Relaxed surfaces of KTe14Sc29Zr6As28 (P-3)

Miller indices refer to the conventional cell with roughly a = 10.3 Å, c = 21.6 Å. A slab's termination, or an adsorbate's site, needn't be the most stable one. Unless it was free, the lattice is the bulk crystal's, which may come from another functional.

A (10-10) slab (56 As, 2 K, 58 Sc, 28 Te and 12 Zr atoms), relaxed in r2SCAN with the first 112 atoms held:
156
Lattice="10.3445 0 0 0 21.5021 0 0 0 36.4635" pbc="T T F"
As 3.695 9.184 12.042
Sc 3.706 13.883 12.049
Te 3.676 18.821 12.028
Sc 3.696 4.45 12.05
As 1.476 6.044 12.474
Sc 1.478 10.752 12.472
As 1.481 15.462 12.47
Te 9.613 2.668 12.912
Sc 9.608 7.627 12.896
As 9.608 12.319 12.898
Zr 9.626 17.041 12.928
Sc 7.385 4.45 13.325
As 7.392 9.184 13.328
Sc 7.381 13.883 13.334
Te 7.414 18.821 13.319
K 5.172 0 13.752
As 5.172 6.048 13.752
Sc 5.172 10.751 13.752
As 5.172 15.454 13.752
Te 2.931 2.681 14.186
Sc 2.964 7.619 14.171
As 2.952 12.319 14.177
Sc 2.96 17.053 14.18
Zr 0.719 4.462 14.577
As 0.737 9.183 14.607
Sc 0.736 13.875 14.608
Te 0.732 18.834 14.593
As 8.864 6.04 15.035
Sc 8.867 10.75 15.033
As 8.869 15.458 15.031
Te 6.669 2.681 15.477
Sc 6.639 7.619 15.456
As 6.65 12.319 15.463
Sc 6.649 17.053 15.455
Sc 4.437 4.45 15.882
As 4.43 9.184 15.887
Sc 4.43 13.883 15.874
Te 4.427 18.821 15.91
As 2.215 6.04 16.308
Sc 2.216 10.75 16.312
As 2.217 15.458 16.315
Te 0 2.672 16.739
Sc 0 7.635 16.739
As 0 12.329 16.739
Sc 0 17.066 16.739
Zr 8.113 4.462 17.197
As 8.13 9.183 17.166
Sc 8.132 13.875 17.166
Te 8.121 18.834 17.177
As 5.914 6.044 17.593
Sc 5.911 10.752 17.592
As 5.907 15.462 17.591
Te 3.68 2.668 18.018
Sc 3.696 7.627 18.022
As 3.694 12.319 18.021
Zr 3.66 17.041 18.022
Zr 1.512 4.462 18.442
As 1.478 9.183 18.443
Sc 1.477 13.875 18.441
Te 1.492 18.834 18.445
As 9.61 6.04 18.873
Sc 9.606 10.75 18.871
As 9.603 15.458 18.871
Te 7.396 2.668 19.286
Sc 7.385 7.627 19.297
As 7.387 12.319 19.297
Zr 7.403 17.041 19.267
Sc 5.172 4.436 19.725
As 5.172 9.173 19.725
Sc 5.172 13.868 19.725
Te 5.172 18.83 19.725
As 2.955 6.044 20.149
Sc 2.956 10.752 20.152
As 2.957 15.462 20.155
Te 0.745 2.681 20.553
Sc 0.742 7.619 20.589
As 0.743 12.319 20.577
Sc 0.736 17.053 20.581
Sc 8.868 4.45 21.009
As 8.867 9.184 21.001
Sc 8.878 13.883 21.008
Te 8.848 18.821 20.987
As 6.648 6.044 21.433
Sc 6.65 10.752 21.431
As 6.653 15.462 21.428
Te 4.44 2.668 21.87
Sc 4.436 7.627 21.855
As 4.435 12.319 21.857
Zr 4.454 17.041 21.886
Sc 2.212 4.45 22.283
As 2.22 9.184 22.287
Sc 2.209 13.883 22.293
Te 2.242 18.821 22.278
K 0 0 22.711
As 0 6.048 22.711
Sc 0 10.751 22.711
As 0 15.454 22.711
Te 8.103 2.681 23.145
Sc 8.136 7.619 23.13
As 8.125 12.319 23.135
Sc 8.132 17.053 23.139
Zr 5.891 4.462 23.536
As 5.909 9.183 23.565
Sc 5.909 13.875 23.567
Te 5.904 18.834 23.552
As 3.692 6.04 23.994
Sc 3.695 10.75 23.991
As 3.697 15.458 23.989
Te 1.496 2.681 24.436
Sc 1.467 7.619 24.415
As 1.477 12.319 24.421
Sc 1.477 17.053 24.413
Te 5.136 3.905 7.028
Te 8.577 5.195 7.612
Zr 2.91 4.765 8.463
As 0.693 6.183 8.605
Sc 8.771 7.724 9.287
Zr 6.398 4.795 9.455
As 6.62 9.309 9.47
As 4.298 6.273 9.986
Te 2.117 2.728 10.119
Sc 4.506 10.883 10.19
As 2.273 12.417 10.314
Sc 2.02 7.648 10.499
Sc 10.315 4.546 10.794
As 10.293 9.268 10.753
Sc 0.097 13.946 11.015
As 8.068 6.07 11.225
As 8.21 15.577 11.172
Te 5.994 2.752 11.294
Sc 8.032 10.678 11.302
Sc 5.903 7.702 11.622
As 5.949 12.408 11.617
Sc 5.951 17.095 11.834
Sc 9.566 4.407 24.63
As 9.567 9.094 24.847
Sc 9.614 13.801 24.841
Sc 7.485 10.825 25.161
As 7.449 15.432 25.238
Te 9.523 18.75 25.17
As 7.307 5.925 25.292
Sc 5.075 7.556 25.448
As 5.224 12.234 25.71
Sc 5.202 16.956 25.669
Sc 3.152 13.854 25.964
As 2.899 9.085 26.15
Sc 0.666 10.62 26.273
Te 3.056 18.774 26.345
As 0.874 15.229 26.478
As 8.897 12.193 26.993
Zr 9.118 16.707 27.008
Sc 6.745 13.778 27.177
As 4.48 15.319 27.859
Zr 2.262 16.737 28.001
Te 6.94 16.307 28.852
Te 0.036 17.597 29.436

A (01-11) slab (84 As, 3 K, 87 Sc, 42 Te and 18 Zr atoms), relaxed in r2SCAN with the first 75 atoms held:
234
Lattice="10.3445 0 0 -5.1723 23.2937 0 0 0 40.3157" pbc="T T F"
As 7.392 11.759 16.261
Sc 0 20.347 16.377
Sc -0.736 10.157 16.461
As 2.217 18.7 16.605
As 1.476 8.533 16.68
Sc 4.43 17.076 16.804
Sc 3.696 6.898 16.902
As 6.65 15.474 17.026
Te 5.918 5.09 17.161
Sc -1.478 13.861 17.232
Te 1.492 22.635 17.273
As 0.737 12.25 17.441
Sc 2.964 10.64 17.64
Zr 3.66 20.817 17.572
As 5.907 19.195 17.781
As 5.172 9.028 17.858
Sc -2.213 17.566 17.999
Sc 7.385 7.388 18.078
As 0 15.974 18.199
Te -0.732 5.585 18.382
Sc 2.216 14.353 18.413
Te 5.172 23.124 18.456
As 4.43 12.744 18.623
Zr -2.941 21.296 18.721
Sc 6.639 11.134 18.826
As -1.481 9.514 19.046
As -0.741 19.683 18.964
Zr 0.719 7.881 19.23
Sc 1.477 18.057 19.176
As 3.694 16.459 19.386
Te 3.676 0.307 19.624
Te 2.931 6.087 19.553
Sc 5.911 14.847 19.593
As -2.215 13.235 19.804
Sc 0.736 21.813 19.93
Sc 0 11.641 20.005
As 2.957 20.181 20.148
K 5.172 3.445 20.184
As 2.215 10.004 20.22
Sc 4.437 8.372 20.439
Sc 5.172 18.543 20.364
As -2.957 16.95 20.565
Te 6.669 6.584 20.745
Te 7.414 0.804 20.815
Sc -0.739 15.337 20.775
As 1.478 13.726 20.982
Zr 4.454 22.304 21.139
Sc 3.696 12.128 21.192
As -3.692 20.67 21.323
As 5.914 10.502 21.405
Sc -1.467 19.051 21.542
Zr 8.113 8.889 21.648
As 0.743 17.441 21.746
Te 0 7.061 21.913
Te 0.732 1.306 21.987
Sc 2.956 15.832 21.956
As 5.172 14.21 22.169
Sc -2.212 22.796 22.291
Sc 7.385 12.618 22.37
As 0 21.156 22.51
As -0.735 10.99 22.588
Sc 2.209 19.545 22.728
Zr 1.512 9.367 22.797
As 4.435 17.934 22.928
Te 3.68 7.549 23.096
Sc 6.65 16.324 23.137
Te 4.427 1.8 23.208
As -1.477 14.71 23.343
Sc 1.477 23.286 23.467
Sc 0.742 13.108 23.565
As 3.697 21.651 23.689
As 2.955 11.485 23.764
Sc -4.436 20.028 23.908
Sc 5.172 9.837 23.991
As -2.22 18.425 24.108
Te 3.033 17.789 7.487
Te 0.652 2.406 7.751
As 2.422 8.433 7.92
Sc 0.475 9.956 8.055
As 6.66 5.386 8.231
As -2.76 15.25 8.293
Sc 5.473 16.857 8.327
Sc 4.601 6.993 8.408
Sc 8.838 3.876 8.593
As 1.518 12.191 8.668
Sc -0.641 13.837 8.861
Te -3.499 19.164 8.864
As 5.974 9.01 9.192
Sc 3.718 10.494 9.186
Te 4.303 2.34 9.491
Zr -1.447 17.266 9.533
As -0.061 5.784 9.572
Sc 8.036 7.247 9.57
As 0.788 15.777 9.587
Sc 2.012 3.966 9.683
As 5.163 12.595 9.919
Sc 2.957 14.141 9.914
Te 0.079 19.629 10.039
As -0.774 9.409 10.267
Zr 2.351 17.877 10.261
Sc 7.274 10.966 10.384
K 0.525 0.035 10.498
Sc 1.482 7.714 10.536
Zr 5.773 4.339 10.661
As 3.641 6.088 10.692
As 4.508 16.248 10.723
Sc 6.672 14.604 10.91
Te 8.078 2.627 10.971
As -1.479 13.022 11.184
Te 3.729 20.191 11.25
Sc 0.742 11.439 11.377
As 2.945 9.826 11.609
Sc 5.953 18.445 11.659
Sc 5.154 8.198 11.792
As 7.334 6.557 11.978
As -2.196 16.773 11.951
Sc -0.793 4.911 12.108
Sc 0.043 15.155 12.19
Te 1.441 3.106 12.31
As 2.225 13.538 12.358
Te -2.902 20.714 12.524
Sc 4.43 11.932 12.566
As 6.635 10.283 12.799
Zr -0.661 18.941 12.88
Sc -1.492 8.662 12.968
As 1.537 17.283 13.002
As 0.722 7.052 13.1
Sc 3.727 15.655 13.313
Te 5.163 3.612 13.431
Zr 2.902 5.389 13.35
As 5.932 14.027 13.495
Te 0.771 21.205 13.691
Sc -2.219 12.411 13.752
As -0.005 10.772 13.896
Sc 2.997 19.399 13.987
Sc 2.192 9.155 14.123
As 5.198 17.755 14.22
As 4.41 7.511 14.303
Zr 6.652 5.858 14.508
Sc -2.963 16.119 14.495
As -0.733 14.508 14.68
Te 8.831 4.073 14.762
Sc 1.477 12.883 14.912
Te 4.441 21.676 14.929
As 3.692 11.265 15.09
Sc -3.691 19.886 15.194
Sc 5.897 9.646 15.335
As -1.457 18.234 15.394
As 8.117 8.02 15.486
Sc 0.758 16.61 15.63
Sc -0.021 6.369 15.71
As 2.958 14.991 15.844
Te 2.218 4.572 15.945
Sc 5.172 13.375 16.058
Te -2.21 22.167 16.11
Te 7.384 8.023 24.261
Sc 0.001 16.811 24.319
Te 8.122 2.304 24.421
As 2.212 15.192 24.518
Sc 0.011 0.516 24.68
Sc 4.414 13.575 24.745
As -2.94 22.161 24.869
As 6.629 11.956 24.977
Sc -0.73 20.544 25.046
Sc -1.481 10.308 25.183
As 1.482 18.917 25.272
Te 0.732 8.515 25.438
Sc 3.694 17.31 25.472
Te 1.511 2.809 25.596
As 5.907 15.678 25.685
Zr 3.7 1.023 25.89
Sc -2.208 14.07 25.884
As 0.764 22.663 26.063
As -0.024 12.438 26.15
Sc 2.986 21.024 26.268
Sc 2.177 10.793 26.397
As 5.177 19.401 26.452
Sc -2.955 17.781 26.634
Te 4.403 8.99 26.675
Te 5.199 3.277 26.888
As -0.76 16.16 26.871
Zr 7.45 1.471 27.066
Sc 1.45 14.541 27.075
As 4.451 23.121 27.256
As 3.638 12.911 27.36
Sc -3.69 21.502 27.439
Zr 5.834 11.253 27.515
As -1.447 19.893 27.557
Te 8.079 9.485 27.842
Sc 0.745 18.266 27.828
Te 8.909 3.773 28.039
As 2.947 16.648 27.989
Sc 5.126 15.05 28.19
Sc 0.801 1.958 28.264
As 3.02 0.323 28.392
As -2.98 13.429 28.425
Sc 0.04 21.97 28.609
Sc -0.774 11.759 28.733
As 2.242 20.347 28.757
Te 1.446 10.015 29.118
Sc 4.458 18.771 29.079
As -3.694 17.164 29.186
Te 2.284 4.242 29.354
Sc -1.492 15.62 29.492
As 6.723 0.787 29.652
Zr 4.579 2.485 29.681
As 0.667 13.955 29.658
K -0.482 6.841 29.844
Sc 3.731 22.379 29.949
Sc -2.131 19.269 30.005
As -4.362 20.78 30.007
Zr 2.825 12.342 30.155
Te 5.097 10.574 30.323
As 0.001 17.623 30.434
Sc 2.23 16.121 30.479
Sc 8.347 2.889 30.68
As 0.085 1.098 30.781
Te 6.062 4.538 30.792
As 4.381 14.431 30.783
Sc -2.881 22.854 30.822
Zr 6.608 12.968 30.855
As -0.771 21.176 31.153
Sc 1.573 19.704 31.259
Te -1.689 11.042 31.501
Sc 5.759 16.431 31.55
As 3.688 18.013 31.616
Sc 1.522 3.012 31.754
Sc 0.62 23.173 31.994
As 3.687 1.503 32.075
Sc -0.316 13.349 32.058
As -2.417 14.957 32.07
As 2.733 21.778 32.348
Te -0.647 4.495 32.568
Te 2.112 12.35 32.89
